Relaxed crystal structures

Cu3Zn3In (R-3m), relaxed in r2SCAN:
{"group": "R-3m", "cell": {"a": 8.482, "c": 5.021}, "sites": [["Cu", "9d", 0.5, 0, 0.5], ["Zn", "9e", 0.5, 0, 0], ["In", "3a", 0, 0, 0]]}

Cu3Zn3In (P3m1), relaxed in r2SCAN:
{"group": "P3m1", "cell": {"a": 12.783, "c": 7.643}, "sites": [["Zn", "3d", 0.9323, 0.0677, 0.928], ["Cu", "1a", 0, 0, 0.6497], ["Cu", "3d", 0.1119, 0.8881, 0.0877], ["Cu", "3d", 0.8789, 0.1211, 0.2181], ["Cu", "3d", 0.1149, 0.8851, 0.7376], ["Zn", "3d", 0.0722, 0.9278, 0.38], ["In", "3d", 0.8831, 0.1169, 0.5871], ["Zn", "6e", 0.3211, 0.0295, 0.9557], ["In", "1b", "1/3", "2/3", 0.5474], ["Cu", "3d", 0.2653, 0.7347, 0.2501], ["Cu", "1b", "1/3", "2/3", 0.9731], ["Cu", "3d", 0.446, 0.554, 0.4283], ["Cu", "3d", 0.2112, 0.7888, 0.5553], ["Cu", "3d", 0.4474, 0.5526, 0.0805], ["Zn", "3d", 0.4339, 0.5661, 0.7578], ["In", "3d", 0.2164, 0.7836, 0.9258], ["Zn", "6e", 0.6574, 0.7142, 0.2972], ["In", "1c", "2/3", "1/3", 0.9076], ["Zn", "3d", 0.5967, 0.4033, 0.5876], ["Cu", "1c", "2/3", "1/3", 0.3043], ["Cu", "3d", 0.7789, 0.2211, 0.7654], ["Cu", "3d", 0.5424, 0.4576, 0.8834], ["Cu", "3d", 0.7808, 0.2192, 0.4166], ["Zn", "3d", 0.7708, 0.2292, 0.0974], ["In", "3d", 0.5475, 0.4525, 0.2541], ["Zn", "6e", 0.9897, 0.3632, 0.6203]]}

Cu3Zn3In (P4/nmm), relaxed in r2SCAN:
{"group": "P4/nmm", "origin": 2, "cell": {"a": 2.991, "c": 111.971}, "sites": [["Zn", "2c", 0.25, 0.25, 0.007], ["Zn", "2c", 0.25, 0.25, 0.0319], ["Zn", "2c", 0.25, 0.25, 0.057], ["Zn", "2c", 0.25, 0.25, 0.082], ["Zn", "2c", 0.25, 0.25, 0.1071], ["Zn", "2c", 0.25, 0.25, 0.1321], ["Zn", "2c", 0.25, 0.25, 0.1572], ["Zn", "2c", 0.25, 0.25, 0.1822], ["Zn", "2c", 0.25, 0.25, 0.2072], ["Zn", "2c", 0.25, 0.25, 0.2323], ["Zn", "2c", 0.25, 0.25, 0.2573], ["Zn", "2c", 0.25, 0.25, 0.2824], ["Zn", "2c", 0.25, 0.25, 0.3074], ["Zn", "2c", 0.25, 0.25, 0.3324], ["Zn", "2c", 0.25, 0.25, 0.3575], ["Cu", "2c", 0.75, 0.75, 0.0194], ["Cu", "2c", 0.75, 0.75, 0.0444], ["Cu", "2c", 0.75, 0.75, 0.0695], ["Cu", "2c", 0.75, 0.75, 0.0945], ["Cu", "2c", 0.75, 0.75, 0.1196], ["Cu", "2c", 0.75, 0.75, 0.1446], ["Cu", "2c", 0.75, 0.75, 0.1697], ["Cu", "2c", 0.75, 0.75, 0.1947], ["Cu", "2c", 0.75, 0.75, 0.2198], ["Cu", "2c", 0.75, 0.75, 0.2448], ["Cu", "2c", 0.75, 0.75, 0.2699], ["Cu", "2c", 0.75, 0.75, 0.2949], ["Cu", "2c", 0.75, 0.75, 0.3199], ["Cu", "2c", 0.75, 0.75, 0.345], ["Cu", "2c", 0.75, 0.75, 0.3698], ["In", "2c", 0.25, 0.25, 0.3864], ["In", "2c", 0.75, 0.75, 0.4114], ["In", "2c", 0.25, 0.25, 0.4371], ["In", "2c", 0.75, 0.75, 0.4621], ["In", "2c", 0.25, 0.25, 0.4874]]}

Cu3Zn3In (P-3m1), relaxed in r2SCAN:
{"group": "P-3m1", "cell": {"a": 4.189, "c": 65.558}, "sites": [["In", "2d", "1/3", "2/3", 0.0136], ["Cu", "2d", "2/3", "1/3", 0.0296], ["In", "2c", 0, 0, 0.0453], ["In", "2d", "2/3", "1/3", 0.0726], ["Cu", "2c", 0, 0, 0.0885], ["In", "2d", "1/3", "2/3", 0.1044], ["In", "2c", 0, 0, 0.1309], ["Cu", "2d", "1/3", "2/3", 0.1482], ["Zn", "2d", "2/3", "1/3", 0.1598], ["Cu", "2c", 0, 0, 0.1717], ["Zn", "2d", "1/3", "2/3", 0.186], ["Cu", "2d", "2/3", "1/3", 0.1981], ["Zn", "2c", 0, 0, 0.2104], ["Cu", "2d", "1/3", "2/3", 0.2239], ["Zn", "2d", "2/3", "1/3", 0.2365], ["Cu", "2c", 0, 0, 0.2489], ["Zn", "2d", "1/3", "2/3", 0.2616], ["Cu", "2d", "2/3", "1/3", 0.2751], ["Zn", "2c", 0, 0, 0.2871], ["Zn", "2d", "1/3", "2/3", 0.3011], ["Zn", "2d", "2/3", "1/3", 0.3147], ["Cu", "2c", 0, 0, 0.3266], ["Zn", "2d", "1/3", "2/3", 0.3407], ["Cu", "2d", "2/3", "1/3", 0.3527], ["Zn", "2c", 0, 0, 0.3653], ["Cu", "2d", "1/3", "2/3", 0.3787], ["Zn", "2d", "2/3", "1/3", 0.3909], ["Cu", "2c", 0, 0, 0.4038], ["Zn", "2d", "1/3", "2/3", 0.4168], ["Cu", "2d", "2/3", "1/3", 0.4291], ["Zn", "2c", 0, 0, 0.4422], ["Cu", "2d", "1/3", "2/3", 0.4549], ["Zn", "2d", "2/3", "1/3", 0.4672], ["Cu", "2c", 0, 0, 0.4807], ["Zn", "2d", "1/3", "2/3", 0.4929]]}

Cu3Zn3In (P4/nmm), relaxed in r2SCAN:
{"group": "P4/nmm", "origin": 2, "cell": {"a": 4.266, "c": 55.253}, "sites": [["In", "2a", 0.75, 0.25, 0], ["In", "4f", 0.75, 0.25, 0.0593], ["In", "4f", 0.75, 0.25, 0.1185], ["Cu", "2c", 0.25, 0.25, 0.0296], ["Cu", "2c", 0.75, 0.75, 0.0888], ["Cu", "2c", 0.25, 0.25, 0.1482], ["Zn", "4f", 0.75, 0.25, 0.1713], ["Zn", "4f", 0.75, 0.25, 0.2217], ["Zn", "4f", 0.75, 0.25, 0.2719], ["Zn", "4f", 0.75, 0.25, 0.3219], ["Zn", "4f", 0.75, 0.25, 0.3747], ["Zn", "4f", 0.75, 0.25, 0.4248], ["Zn", "4f", 0.75, 0.25, 0.4749], ["Cu", "2c", 0.25, 0.25, 0.196], ["Cu", "2c", 0.75, 0.75, 0.1975], ["Cu", "2c", 0.25, 0.25, 0.2464], ["Cu", "2c", 0.75, 0.75, 0.2471], ["Cu", "2c", 0.25, 0.25, 0.2967], ["Cu", "2c", 0.75, 0.75, 0.2971], ["Zn", "2c", 0.25, 0.25, 0.3484], ["Cu", "2c", 0.75, 0.75, 0.3482], ["Cu", "2c", 0.25, 0.25, 0.3998], ["Cu", "2c", 0.75, 0.75, 0.3995], ["Cu", "2c", 0.25, 0.25, 0.4498], ["Cu", "2c", 0.75, 0.75, 0.4498], ["Cu", "2c", 0.25, 0.25, 0.5]]}

Cu3Zn3In (Pmmm), relaxed in r2SCAN:
{"group": "Pmmm", "cell": {"a": 3.068, "b": 4.023, "c": 90.35}, "sites": [["Cu", "1a", 0, 0, 0], ["Zn", "1f", 0.5, 0.5, 0], ["Cu", "2r", 0, 0.5, 0.0223], ["Zn", "2s", 0.5, 0, 0.0223], ["Cu", "2q", 0, 0, 0.0447], ["Zn", "2t", 0.5, 0.5, 0.0446], ["Cu", "2r", 0, 0.5, 0.067], ["Zn", "2s", 0.5, 0, 0.067], ["Cu", "2q", 0, 0, 0.0893], ["Zn", "2t", 0.5, 0.5, 0.0893], ["Cu", "2r", 0, 0.5, 0.1116], ["Zn", "2s", 0.5, 0, 0.1116], ["Cu", "2q", 0, 0, 0.134], ["Zn", "2t", 0.5, 0.5, 0.1339], ["Cu", "2r", 0, 0.5, 0.1563], ["Zn", "2s", 0.5, 0, 0.1563], ["Cu", "2q", 0, 0, 0.1786], ["Zn", "2t", 0.5, 0.5, 0.1786], ["Cu", "2r", 0, 0.5, 0.201], ["Zn", "2s", 0.5, 0, 0.2009], ["Cu", "2q", 0, 0, 0.2232], ["Zn", "2t", 0.5, 0.5, 0.2233], ["Cu", "2r", 0, 0.5, 0.2456], ["Zn", "2s", 0.5, 0, 0.2456], ["Cu", "2q", 0, 0, 0.2679], ["Zn", "2t", 0.5, 0.5, 0.2679], ["Cu", "2r", 0, 0.5, 0.2903], ["Zn", "2s", 0.5, 0, 0.2901], ["Cu", "2q", 0, 0, 0.3123], ["Zn", "2t", 0.5, 0.5, 0.3128], ["Cu", "2r", 0, 0.5, 0.3354], ["Zn", "2s", 0.5, 0, 0.3345], ["Cu", "2q", 0, 0, 0.3567], ["Zn", "2t", 0.5, 0.5, 0.3577], ["In", "2s", 0.5, 0, 0.3822], ["In", "2r", 0, 0.5, 0.4046], ["In", "2s", 0.5, 0, 0.4287], ["In", "2r", 0, 0.5, 0.4526], ["In", "2s", 0.5, 0, 0.4762], ["In", "1g", 0, 0.5, 0.5]]}

Cu3Zn3In (P21/m), relaxed in r2SCAN:
{"group": "P2_1/m", "cell": {"a": 5.05, "b": 4.154, "c": 48.309, "beta": 91.63}, "sites": [["Cu", "2e", 0.1694, 0.25, 0.0122], ["Zn", "2e", 0.6695, 0.25, 0.0121], ["Cu", "2e", 0.516, 0.75, 0.0371], ["Zn", "2e", 0.0154, 0.75, 0.037], ["Cu", "2e", 0.8535, 0.25, 0.0613], ["Zn", "2e", 0.3537, 0.25, 0.0613], ["Cu", "2e", 0.2015, 0.75, 0.0863], ["Zn", "2e", 0.7012, 0.75, 0.0864], ["Cu", "2e", 0.5359, 0.25, 0.1105], ["Zn", "2e", 0.0365, 0.25, 0.1105], ["Cu", "2e", 0.8877, 0.75, 0.1357], ["Zn", "2e", 0.3874, 0.75, 0.1358], ["Cu", "2e", 0.2182, 0.25, 0.1595], ["Zn", "2e", 0.7192, 0.25, 0.1595], ["Cu", "2e", 0.5785, 0.75, 0.1852], ["Zn", "2e", 0.0772, 0.75, 0.1851], ["Cu", "2e", 0.9026, 0.25, 0.2084], ["Zn", "2e", 0.4032, 0.25, 0.2083], ["Cu", "2e", 0.2697, 0.75, 0.2348], ["Zn", "2e", 0.7683, 0.75, 0.2347], ["Cu", "2e", 0.584, 0.25, 0.2569], ["Zn", "2e", 0.0868, 0.25, 0.2573], ["Cu", "2e", 0.9714, 0.75, 0.2846], ["Zn", "2e", 0.4692, 0.75, 0.2842], ["Cu", "2e", 0.2679, 0.25, 0.3058], ["Zn", "2e", 0.7733, 0.25, 0.3053], ["Cu", "2e", 0.7039, 0.75, 0.333], ["Zn", "2e", 0.1989, 0.75, 0.3343], ["Cu", "2e", 0.9853, 0.25, 0.3536], ["Zn", "2e", 0.4869, 0.25, 0.3534], ["In", "2e", 0.768, 0.75, 0.388], ["In", "2e", 0.2401, 0.25, 0.4039], ["In", "2e", 0.2335, 0.75, 0.4531], ["In", "2e", 0.7357, 0.25, 0.4421], ["In", "2e", 0.2534, 0.25, 0.5058]]}

CuZn (Pmma), no spin, relaxed in r2SCAN:
{"group": "Pmma", "cell": {"a": 4.221, "b": 2.728, "c": 4.322}, "sites": [["Cu", "2e", 0.25, 0, 0.3051], ["Zn", "2f", 0.25, 0.5, 0.7998]]}

Cu3Zn3In (P21/m), relaxed in r2SCAN:
{"group": "P2_1/m", "cell": {"a": 4.422, "b": 4.267, "c": 53.369, "beta": 90.35}, "sites": [["In", "2e", 0.7502, 0.25, 0.0006], ["In", "2e", 0.7554, 0.25, 0.0597], ["In", "2e", 0.2563, 0.75, 0.061], ["In", "2e", 0.759, 0.25, 0.1213], ["In", "2e", 0.261, 0.75, 0.1202], ["Cu", "2e", 0.2529, 0.25, 0.0301], ["Cu", "2e", 0.7589, 0.75, 0.0903], ["Cu", "2e", 0.2659, 0.25, 0.1512], ["Zn", "2e", 0.7737, 0.25, 0.1745], ["Zn", "2e", 0.1739, 0.75, 0.1745], ["Zn", "2e", 0.7925, 0.25, 0.2248], ["Zn", "2e", 0.1685, 0.75, 0.2248], ["Zn", "2e", 0.7983, 0.25, 0.2747], ["Zn", "2e", 0.1708, 0.75, 0.2748], ["Zn", "2e", 0.8103, 0.25, 0.3242], ["Zn", "2e", 0.1689, 0.75, 0.3244], ["Zn", "2e", 0.8141, 0.25, 0.3756], ["Zn", "2e", 0.1737, 0.75, 0.3755], ["Zn", "2e", 0.8088, 0.25, 0.4251], ["Zn", "2e", 0.1846, 0.75, 0.4251], ["Zn", "2e", 0.8103, 0.25, 0.475], ["Zn", "2e", 0.1879, 0.75, 0.475], ["Cu", "2e", 0.2938, 0.25, 0.1994], ["Cu", "2e", 0.6638, 0.75, 0.2007], ["Cu", "2e", 0.3013, 0.25, 0.2493], ["Cu", "2e", 0.6627, 0.75, 0.2502], ["Cu", "2e", 0.3095, 0.25, 0.2992], ["Cu", "2e", 0.665, 0.75, 0.2999], ["Zn", "2e", 0.3244, 0.25, 0.3498], ["Cu", "2e", 0.6669, 0.75, 0.3499], ["Cu", "2e", 0.317, 0.25, 0.4004], ["Cu", "2e", 0.6743, 0.75, 0.4], ["Cu", "2e", 0.3153, 0.25, 0.4502], ["Cu", "2e", 0.6804, 0.75, 0.4499], ["Cu", "2e", 0.3173, 0.25, 0.5002]]}

Cu11Zn13 (Pmm2), no spin, relaxed in r2SCAN:
{"group": "Pmm2", "cell": {"a": 4.222, "b": 16.131, "c": 4.424}, "sites": [["Zn", "1a", 0, 0, 0.325], ["Cu", "2g", 0, 0.1684, 0.315], ["Cu", "2g", 0, 0.3342, 0.3107], ["Cu", "1b", 0, 0.5, 0.3105], ["Cu", "1c", 0.5, 0, 0.67], ["Cu", "2h", 0.5, 0.1675, 0.6729], ["Cu", "2h", 0.5, 0.3338, 0.6763], ["Cu", "1d", 0.5, 0.5, 0.6765], ["Zn", "2g", 0, 0.086, 0.8132], ["Zn", "2g", 0, 0.2511, 0.8052], ["Zn", "2g", 0, 0.417, 0.8041], ["Zn", "2h", 0.5, 0.0856, 0.1748], ["Zn", "2h", 0.5, 0.251, 0.182], ["Zn", "2h", 0.5, 0.417, 0.183]]}

Cu3Zn3In (P21/m), relaxed in r2SCAN:
{"group": "P2_1/m", "cell": {"a": 4.488, "b": 4.266, "c": 52.12, "beta": 92.76}, "sites": [["In", "2e", 0.7511, 0.25, 0.0008], ["In", "2e", 0.7845, 0.25, 0.061], ["In", "2e", 0.2879, 0.75, 0.0623], ["In", "2e", 0.8364, 0.25, 0.1246], ["In", "2e", 0.3108, 0.75, 0.1218], ["Cu", "2e", 0.2679, 0.25, 0.0311], ["Cu", "2e", 0.8033, 0.75, 0.0925], ["Cu", "2e", 0.3777, 0.25, 0.1571], ["Cu", "2e", 0.7263, 0.75, 0.1592], ["Zn", "2e", 0.892, 0.25, 0.1819], ["Zn", "2e", 0.2439, 0.75, 0.1818], ["Zn", "2e", 0.9175, 0.25, 0.2327], ["Zn", "2e", 0.2788, 0.75, 0.2327], ["Zn", "2e", 0.9446, 0.25, 0.2832], ["Zn", "2e", 0.3091, 0.75, 0.2833], ["Zn", "2e", 0.9798, 0.25, 0.3335], ["Zn", "2e", 0.3306, 0.75, 0.3337], ["Zn", "2e", 0.0082, 0.25, 0.3857], ["Zn", "2e", 0.3613, 0.75, 0.3856], ["Zn", "2e", 0.0296, 0.25, 0.4361], ["Zn", "2e", 0.3978, 0.75, 0.4361], ["Zn", "2e", 0.0651, 0.25, 0.4866], ["Zn", "2e", 0.4197, 0.75, 0.4866], ["Cu", "2e", 0.4116, 0.25, 0.2073], ["Cu", "2e", 0.7545, 0.75, 0.2078], ["Cu", "2e", 0.4377, 0.25, 0.2578], ["Cu", "2e", 0.7874, 0.75, 0.258], ["Cu", "2e", 0.4678, 0.25, 0.3083], ["Cu", "2e", 0.8145, 0.75, 0.3087], ["Zn", "2e", 0.5068, 0.25, 0.3596], ["Cu", "2e", 0.8411, 0.75, 0.3597], ["Cu", "2e", 0.5237, 0.25, 0.4109], ["Cu", "2e", 0.8752, 0.75, 0.4107], ["Cu", "2e", 0.5531, 0.25, 0.4614], ["Cu", "2e", 0.9033, 0.75, 0.4613]]}

Cu3Zn3In (P21/m), relaxed in r2SCAN:
{"group": "P2_1/m", "cell": {"a": 5.085, "b": 4.165, "c": 9.658, "beta": 97.35}, "sites": [["Cu", "2e", 0.063, 0.25, 0.2108], ["Cu", "2e", 0.6489, 0.25, 0.688], ["Cu", "2e", 0.8563, 0.25, 0.4503], ["Zn", "2e", 0.1437, 0.25, 0.6984], ["Zn", "2e", 0.3512, 0.25, 0.4534], ["Zn", "2e", 0.5592, 0.25, 0.208], ["In", "2e", 0.7617, 0.25, 0.9582]]}

Cu7Zn7In (P21/m), no spin, relaxed in r2SCAN:
{"group": "P2_1/m", "cell": {"a": 5.085, "b": 4.181, "c": 19.061, "beta": 96.89}, "sites": [["Cu", "2e", 0.059, 0.25, 0.1061], ["Cu", "2e", 0.8364, 0.25, 0.2272], ["Cu", "2e", 0.5977, 0.25, 0.3513], ["Cu", "2e", 0.3422, 0.25, 0.4745], ["Cu", "2e", 0.0939, 0.25, 0.5988], ["Cu", "2e", 0.8653, 0.25, 0.7224], ["Cu", "2e", 0.6471, 0.25, 0.8417], ["Zn", "2e", 0.5559, 0.25, 0.105], ["Zn", "2e", 0.3324, 0.25, 0.229], ["Zn", "2e", 0.0922, 0.25, 0.3503], ["Zn", "2e", 0.8395, 0.25, 0.4741], ["Zn", "2e", 0.591, 0.25, 0.5976], ["Zn", "2e", 0.3607, 0.25, 0.7211], ["Zn", "2e", 0.144, 0.25, 0.847], ["In", "2e", 0.7626, 0.25, 0.9783]]}
